Relaxed crystal structures

K2BiNbO6 (Amm2), relaxed in r2SCAN:
{"group": "Amm2", "cell": {"a": 8.101, "b": 5.829, "c": 5.859}, "sites": [["Nb", "2a", 0, 0, 0.025], ["Bi", "2b", 0.5, 0, -0.0107], ["K", "4c", 0.2463, 0, 0.4992], ["O", "4c", 0.2411, 0, -0.0201], ["O", "4d", 0, 0.2423, 0.2315], ["O", "4e", 0.5, 0.2481, 0.2406]]}

K2BiNbO6 (Ima2), relaxed in r2SCAN:
{"group": "Ima2", "cell": {"a": 16.343, "b": 5.783, "c": 5.807}, "sites": [["K", "8c", 0.1188, 0.001, 0], ["Bi", "4b", 0.25, -0.0001, 0.4915], ["Nb", "4a", 0, 0, 0.5221], ["O", "4b", 0.25, 0.2015, 0.7893], ["O", "4b", 0.25, 0.7028, 0.6939], ["O", "8c", 0, 0.2443, 0.7334], ["O", "8c", 0.1203, 0, 0.4844]]}
